Relaxed structures: amorphous Hf70Y23Sr7 oxide

A learned potential made each cell by melting and quenching, and DFT then relaxed it at 0 K.

A cell of the glass, with its volume free (Hf25O64Sr2Y8), relaxed in r2SCAN+rVV10:
99
Lattice="10.9115 0 0 0 10.9115 0 0 0 10.9115" pbc="T T T"
Hf 9.57 1.284 0.048
O 5.508 10.72 0.207
O 3.734 3.528 0.275
O 8.086 7.648 0.709
Hf 2.195 1.996 0.757
Y 5.574 2.105 0.848
O 0 5.767 0.783
O 9.538 3.158 0.927
Y 2.209 5.143 0.919
O 0.07 8.832 0.936
O 0.562 0.788 1.059
O 5.492 6.594 1.093
O 2.738 7.347 1.076
O 8.868 10.612 1.239
O 3.692 1.016 1.49
Hf 9.909 7.299 1.571
O 7.653 5.28 1.819
O 6.795 9.287 2.243
O 7.33 2.11 2.304
Y 4.492 10.136 2.43
O 1.969 3.153 2.483
Hf 8.551 3.667 2.643
Hf 6.717 7.261 2.62
O 2.281 9.587 2.741
Y 0.125 10.309 2.672
O 4.838 3.122 2.862
Hf 7.88 0.133 3.025
O 2.997 5.599 2.952
Hf 2.552 7.63 3.123
O 0.477 7.289 3.214
O 4.638 7.967 3.19
O 5.86 0.533 3.302
O 10.304 4.379 3.336
O 8.756 7.248 3.268
O 9.652 1.496 3.352
Hf 3.32 3.916 3.9
O 9.27 9.824 4.016
Hf 6.095 2.335 4.218
Y 0.55 2.621 4.212
O 7.504 3.759 4.42
O 0.771 0.389 4.463
Hf 10.889 5.793 4.482
O 6.428 6.802 4.625
O 7.738 0.88 4.957
O 4.201 9.939 5.009
O 1.465 4.695 5.105
O 2.737 2.266 5.24
O 2.736 7.515 5.171
O 4.824 3.954 5.32
Hf 4.735 8.074 5.295
Y 8.474 8.03 5.426
Hf 9.819 0.496 5.503
O 9.311 5.795 5.645
Y 2.405 10.838 5.774
O 5.473 1.442 5.949
O 10.437 2.272 6.077
Y 6.761 4.988 6.107
O 6.506 8.906 6.126
Hf 6.733 0.001 6.593
O 8.73 10.013 6.605
Hf 4.088 2.615 6.846
O 0.327 10.645 6.927
O 10.111 7.698 7.104
O 7.52 6.815 7.334
O 4.553 7.428 7.261
O 3.254 0.869 7.567
O 8.236 4.171 7.551
Sr 2.143 6.324 7.557
O 7.683 1.225 7.731
Hf 9.356 5.852 7.741
O 5.73 3.691 7.766
O 3.062 3.868 8.032
Hf 10.052 9.481 8.148
O 5.538 10.141 8.145
Sr 0.834 2.172 8.152
Hf 6.216 8.09 8.157
O 0.126 5.026 8.463
Hf 7.447 2.764 8.827
O 0.801 8.618 9.027
O 8.195 9.217 9.137
Hf 4.222 0.137 9.397
O 4.989 2.002 9.447
O 9.524 2.68 9.375
Hf 4.513 4.243 9.431
O 5.601 6.098 9.361
O 10.536 10.906 9.653
O 8.796 5.705 9.771
O 3.142 5.847 9.859
O 2.292 0.709 10.003
O 3.3 9.229 10.096
O 5.972 8.37 10.16
Hf 10.327 4.369 10.306
O 7.629 1.136 10.438
O 6.526 3.902 10.465
Hf 1.276 9.807 10.467
O 1.157 3.433 10.566
Hf 4.172 7.411 10.608
Hf 7.058 5.881 10.807
Hf 7.321 9.773 10.893

A cell of the glass, with its volume free (Hf25O64Sr2Y8), relaxed in r2SCAN+rVV10:
99
Lattice="10.7717 0 0 0 10.7717 0 0 0 10.7717" pbc="T T T"
Hf 2.225 2.438 0.012
O 4.178 8.005 0.119
Hf 3.28 9.84 0.175
Hf 6.386 1.07 0.295
O 9.423 9.797 0.345
Y 1.708 6.289 0.379
O 8.421 1.675 0.921
O 5.513 5.256 1.038
O 6.995 7.526 0.999
O 4.61 0.205 1.086
Hf 9.632 3.576 1.065
O 0.358 4.831 1.102
O 7.093 10.207 1.26
O 5.823 2.741 1.436
O 8.105 4.823 1.601
Hf 0.252 8.943 1.616
Hf 5.014 7.111 1.713
O 10.744 0.293 1.782
O 2.305 9.215 1.89
O 2.377 2.318 2.013
O 3.123 6.436 2.083
Hf 8.728 0.099 2.225
O 0.608 7.151 2.405
Y 8.386 6.752 2.746
O 10.35 2.935 2.833
Y 4.35 1.652 2.851
Hf 6.384 4.124 2.905
O 9.201 8.877 2.857
Sr 1.77 4.466 3.18
O 6.249 6.201 3.296
Y 1.11 0.949 3.546
O 4.457 8.152 3.525
Hf 2.26 7.897 3.589
O 4.645 3.739 3.688
O 0.736 9.444 3.832
O 6.013 0.499 3.908
O 9.079 0.987 3.986
O 3.102 0.471 4.061
O 7.489 2.962 4.201
O 9.227 4.973 4.423
O 2.949 6.183 4.589
Hf 9.622 3.02 4.68
Hf 4.96 6.583 4.944
Hf 10.061 8.554 4.945
O 0.979 2.752 4.988
O 8.333 7.386 5.006
O 0.597 7.007 5.096
Y 4.557 9.958 5.095
Hf 7.305 1.069 5.311
O 6.427 5.318 5.663
O 2.738 8.669 5.657
O 8.664 10.024 5.779
O 5.478 8.061 6.112
Hf 8.46 5.626 6.194
O 8.959 1.79 6.42
Hf 2.013 6.389 6.426
O 0.877 0.662 6.528
O 6.191 10.609 6.563
O 3.356 0.526 6.715
Hf 2.129 2.363 6.693
O 4.063 5.845 6.743
O 0.04 9.031 6.745
O 6.533 2.461 6.859
O 1.499 4.54 6.935
O 9.66 4.038 6.98
Y 7.39 8.641 7
O 3.985 2.987 7.21
Hf 5.442 4.356 7.193
Hf 9.843 0.075 7.286
Hf 2.035 9.788 7.306
O 9.216 6.947 7.464
O 7.413 4.797 7.865
O 1.866 7.731 7.948
Y 4.997 1.003 8.098
Hf 8.139 2.866 8.155
Sr 4.425 7.532 8.545
O 8.822 9.425 8.538
O 1.499 2.568 8.585
Hf 0.192 4.179 8.565
Hf 10.515 7.97 8.81
O 0.474 10.158 8.796
O 9.357 1.356 8.874
O 3.475 9.856 8.862
O 6.751 7.717 8.967
O 5.27 5.152 9.066
O 0.543 5.967 9.178
O 6.436 10.58 9.514
O 6.57 2.666 9.559
O 9.137 4.074 9.685
Y 7.594 5.847 9.973
O 4.121 1.991 10.059
O 9.128 7.369 10.248
Hf 10.553 0.545 10.34
Hf 7.652 8.966 10.35
Hf 4.929 3.861 10.509
O 0.948 8.31 10.582
O 1.806 0.444 10.69
O 0.196 2.5 10.69
O 2.965 4.35 10.657

A cell of the glass, with its volume free (Hf24O63Sr3Y8), relaxed in r2SCAN+rVV10:
98
Lattice="10.8924 0 0 0 10.8924 0 0 0 10.8924" pbc="T T T"
O 5.081 4.553 0.05
Hf 1.081 1.127 0.08
Y 9.302 3.092 0.076
Hf 10.067 9.243 0.176
Hf 4.881 0.984 0.319
O 8.504 7.915 0.728
Hf 4.284 8.799 0.739
Hf 6.191 6.145 0.833
O 9.721 0.094 1.122
O 6.595 1.554 1.231
Y 1.426 6.815 1.246
O 0.146 2.512 1.388
Hf 3.443 4.288 1.385
O 3.634 2.28 1.546
O 10.229 5.593 1.564
Sr 7.331 10.034 1.734
O 0.14 8.5 1.914
O 4.416 5.895 2.042
O 5.679 8.19 2.043
O 4.478 10.554 1.956
O 1.556 0.406 2.223
O 2.826 8.354 2.21
O 8.813 3.083 2.396
O 1.793 4.764 2.589
O 7.071 5.829 2.566
Hf 10.057 1.043 2.875
Hf 10.727 4.103 2.902
Hf 6.94 2.409 3.004
Hf 3.438 1.119 3.224
Hf 1.401 9.431 3.176
O 5.269 3.668 3.344
O 8.148 0.778 3.47
Sr 8.778 7.095 3.67
O 10.368 10.17 3.83
Hf 5.497 5.646 3.855
Hf 4.953 9.134 3.88
O 5.377 1.078 3.969
O 0.116 2.392 4.035
O 6.925 9.323 4.095
O 3.126 10.226 4.222
O 4.583 7.35 4.509
O 9.826 4.796 4.639
O 1.127 8.17 4.788
O 2.951 1.983 4.971
O 7.153 2.551 5.086
O 7.125 5.565 5.133
Y 7.059 0.124 5.457
O 1.117 0.044 5.73
Y 4.977 2.914 5.693
O 4.641 5.061 5.68
Hf 10.716 9.452 5.748
Hf 8.385 3.942 5.938
Sr 2.752 6.564 5.944
O 4.979 9.945 5.906
O 9.297 7.888 5.972
Y 0.66 2.342 6.137
Hf 3.078 0.093 6.29
O 9.225 10.58 6.607
O 9.393 2.373 6.878
Hf 6.188 6.06 6.969
O 0.706 4.392 7.102
O 4.458 1.336 7.204
O 6.413 3.734 7.279
O 8.431 5.283 7.34
Y 10.282 6.338 7.272
O 6.854 7.976 7.253
O 4.459 7.157 7.503
O 1.936 1.4 7.587
O 0.044 8.684 7.682
Hf 8.533 8.89 7.765
O 2.922 9.561 7.799
O 7.129 10.618 7.803
Y 5.253 9.286 8.05
Hf 8.895 0.984 8.391
O 3.338 4.124 8.368
O 1.69 6.561 8.357
Hf 3.323 2.137 8.773
O 6.081 5.685 8.899
O 8.985 7.25 8.883
Hf 1.348 4.549 9.018
Hf 1.574 8.603 8.991
Hf 6.439 3.775 9.31
O 7.907 2.389 9.42
Y 3.958 6.17 9.368
O 9.05 10.019 9.435
O 10.361 1.512 9.703
O 5.173 2.246 9.683
O 10.358 4.742 9.745
O 1.727 2.822 10.003
O 3.025 0.732 10.313
O 0.889 10.052 10.284
O 0.162 7.495 10.408
O 2.857 7.942 10.436
O 5.312 10.112 10.372
O 5.371 7.495 10.5
Hf 9.312 6.307 10.612
O 7.747 4.912 10.793
O 2.389 5.244 10.824

A cell of the glass, with its volume free (Hf25O64Sr2Y8), relaxed in r2SCAN+rVV10:
99
Lattice="10.789 0 0 0 10.789 0 0 0 10.789" pbc="T T T"
O 8.462 7.148 0.202
Y 7.12 8.998 0.176
O 5.074 4.992 0.336
Y 6.597 1.623 0.475
Hf 7.029 5.678 0.508
O 8.192 0.128 0.619
Y 2.464 8.275 0.617
O 2.11 3.606 0.724
O 5.361 10.462 0.653
O 7.744 3.556 0.993
Hf 1.091 5.388 1.012
O 10.33 3.963 1.09
O 0.27 7.509 1.197
O 0.175 0.017 1.441
O 4.667 2.446 1.354
O 6.034 7.475 1.379
Hf 0.762 2.226 1.609
O 8.277 8.818 2.26
O 2.416 6.219 2.392
Hf 8.855 0.156 2.469
Y 4.323 0.407 2.457
O 9.686 2.039 2.486
O 6.827 0.785 2.637
O 2.281 1.26 2.555
O 7.438 5.624 2.562
O 3.171 9.039 2.598
Hf 8.801 3.968 2.885
O 10.331 5.684 2.944
Hf 9.982 7.733 2.97
O 1.376 3.553 3.292
Hf 6.708 7.645 3.251
Y 1.396 10.204 3.407
Sr 5.328 4.165 3.544
Hf 3.17 7.352 3.815
O 10.062 9.708 3.783
O 5.057 6.745 4.008
O 1.007 7.901 4.037
O 7.412 3.226 4.108
O 4.902 1.74 4.323
O 8.471 7.335 4.349
O 6.115 9.434 4.296
Hf 0.646 4.935 4.512
Hf 6.528 0.6 4.636
O 8.536 0.775 4.606
O 3.126 0.033 4.706
Y 2.645 2.251 4.668
O 9.824 3.817 4.688
O 0.797 0.792 5.218
O 2.395 5.946 5.249
O 3.041 8.515 5.739
Hf 9.902 10.57 5.728
O 3.962 3.805 5.803
O 10.522 6.369 5.834
Y 8.435 2.942 6.102
Hf 1.368 7.537 6.25
Hf 8.635 7.291 6.351
O 1.074 3.995 6.522
Hf 2.347 10.527 6.527
O 0.586 9.326 6.56
O 6.692 0.849 6.703
O 6.784 6.854 6.717
Sr 5.304 8.668 6.715
O 8.485 9.349 6.703
O 2.67 1.771 6.812
O 6.549 3.558 6.984
O 8.628 5.169 6.972
O 9.498 1.135 7.158
Hf 3.067 4.894 7.181
Y 4.917 2.17 7.307
O 4.147 6.587 7.6
O 4.002 10.496 7.688
Hf 10.542 5.334 7.842
O 1.565 6.296 7.794
Hf 1.041 2.365 8.022
Hf 6.762 5.252 7.96
O 9.707 7.233 8.1
Hf 8.066 0.085 8.299
O 1.204 0.388 8.317
O 10.078 3.43 8.331
O 4.684 4.428 8.658
O 2.4 3.533 8.819
O 6.414 10.009 9.034
O 8.023 1.821 9.434
O 6.331 6.709 9.508
O 9.411 9.703 9.494
O 4.76 1.775 9.563
O 7.923 4.735 9.568
Hf 4.35 6.476 9.586
Hf 4.295 10.476 9.705
O 1.022 8.7 9.827
O 10.735 5.635 9.924
O 4.101 8.439 9.919
Hf 10.11 7.63 10.001
Hf 0.491 10.618 10.125
Hf 9.226 3.288 10.197
O 0.198 1.931 10.273
Hf 3.881 3.439 10.535
O 2.59 6.173 10.577
O 2.559 10.605 10.741
